Relaxed surfaces of PtNi2Si6 (Immm)

Miller indices refer to the conventional cell with roughly a = 3.9 Å, b = 11.6 Å, c = 5.5 Å. A slab's termination, or an adsorbate's site, needn't be the most stable one. Unless it was free, the lattice is the bulk crystal's, which may come from another functional.

A (101) slab (6 Ni, 3 Pt and 18 Si atoms), relaxed in RPBE:
27
Lattice="6.8457 0 0 -3.365 5.9616 0 0 0 22.4049" pbc="T T F"
Si 3.521 1.973 7.287
Si -0.013 4.036 7.287
Si 3.416 5.85 7.289
Pt 1.133 1.941 8.008
Ni 4.599 3.944 8.026
Ni 1.174 5.943 8.026
Si 2.344 4.014 8.676
Si 5.609 1.948 8.795
Si -1.061 5.842 8.795
Si 4.494 0.038 10.364
Si -2.176 3.933 10.364
Si 1.084 1.856 10.46
Ni 5.678 1.942 11.202
Pt 2.289 3.92 11.202
Ni -1.1 5.899 11.202
Si 0.014 0.023 11.945
Si 3.448 1.841 12.041
Si -0.092 3.908 12.041
Si 5.639 1.999 13.61
Si -1.031 5.893 13.61
Si 2.234 3.827 13.729
Ni 3.404 1.898 14.379
Ni -0.021 3.897 14.379
Pt 3.445 5.9 14.397
Si 1.162 1.99 15.116
Si 4.591 3.805 15.118
Si 1.057 5.868 15.118

A (101) slab with H added as an adsorbate (1 H, 6 Ni, 3 Pt and 18 Si atoms), relaxed in RPBE with the first 15 atoms held:
28
Lattice="6.8457 0 0 -3.365 5.9616 0 0 0 22.4049" pbc="T T F"
Si 3.521 1.973 6.037
Si -0.013 4.036 6.037
Si 3.416 5.85 6.039
Pt 1.133 1.941 6.758
Ni 4.599 3.944 6.776
Ni 1.174 5.943 6.776
Si 2.344 4.014 7.426
Si 5.609 1.948 7.545
Si -1.061 5.842 7.545
Si 4.494 0.038 9.114
Si -2.176 3.933 9.114
Si 1.084 1.856 9.21
Ni 5.678 1.942 9.952
Pt 2.289 3.92 9.952
Ni -1.1 5.899 9.952
Si 0.015 0.026 10.722
Si 3.453 1.846 10.809
Si -0.09 3.914 10.809
Si 5.647 2.017 12.382
Si -1.021 5.91 12.382
Si 2.247 3.85 12.524
Ni 3.421 1.918 13.116
Ni -0.012 3.923 13.116
Pt 3.459 5.926 13.164
Si 4.61 3.827 13.921
Si 1.065 5.896 13.921
Si 1.175 2.014 13.978
H 1.255 2.15 15.476

A (101) slab with CO added as an adsorbate (1 C, 6 Ni, 1 O, 3 Pt and 18 Si atoms), relaxed in RPBE with the first 15 atoms held:
29
Lattice="6.8457 0 0 -3.365 5.9616 0 0 0 22.4049" pbc="T T F"
Si 3.521 1.973 6.037
Si -0.013 4.036 6.037
Si 3.416 5.85 6.039
Pt 1.133 1.941 6.758
Ni 4.599 3.944 6.776
Ni 1.174 5.943 6.776
Si 2.344 4.014 7.426
Si 5.609 1.948 7.545
Si -1.061 5.842 7.545
Si 4.494 0.038 9.114
Si -2.176 3.933 9.114
Si 1.084 1.856 9.21
Ni 5.678 1.942 9.952
Pt 2.289 3.92 9.952
Ni -1.1 5.899 9.952
Si 0.016 0.027 10.736
Si 3.449 1.848 10.808
Si -0.086 3.912 10.808
Si 5.618 2.037 12.365
Si -0.989 5.895 12.365
Si 2.285 3.915 12.508
Ni 3.409 1.944 13.13
Ni 0.016 3.924 13.129
Pt 0.005 0.01 13.185
Si 1.19 2.038 13.909
Si 4.623 3.839 13.963
Si 1.07 5.913 13.963
C 1.326 2.282 15.748
O 1.368 2.358 16.904

A (101) slab with CO added as an adsorbate (1 C, 6 Ni, 1 O, 3 Pt and 18 Si atoms), relaxed in RPBE with the first 15 atoms held:
29
Lattice="6.8457 0 0 -3.365 5.9616 0 0 0 22.4049" pbc="T T F"
Si 3.521 1.973 6.037
Si -0.013 4.036 6.037
Si 3.416 5.85 6.039
Pt 1.133 1.941 6.758
Ni 4.599 3.944 6.776
Ni 1.174 5.943 6.776
Si 2.344 4.014 7.426
Si 5.609 1.948 7.545
Si -1.061 5.842 7.545
Si 4.494 0.038 9.114
Si -2.176 3.933 9.114
Si 1.084 1.856 9.21
Ni 5.678 1.942 9.952
Pt 2.289 3.92 9.952
Ni -1.1 5.899 9.952
Si 0.013 0.022 10.706
Si 3.447 1.839 10.804
Si -0.093 3.906 10.804
Si 5.636 2.004 12.364
Si -1.026 5.894 12.364
Si 2.235 3.83 12.483
Ni 3.402 1.898 13.138
Ni -0.02 3.896 13.138
Pt 3.446 5.902 13.156
Si 1.163 1.993 13.882
Si 4.589 3.803 13.896
Si 1.056 5.866 13.896
O 0.933 1.592 18.234
C 0.482 0.794 18.912
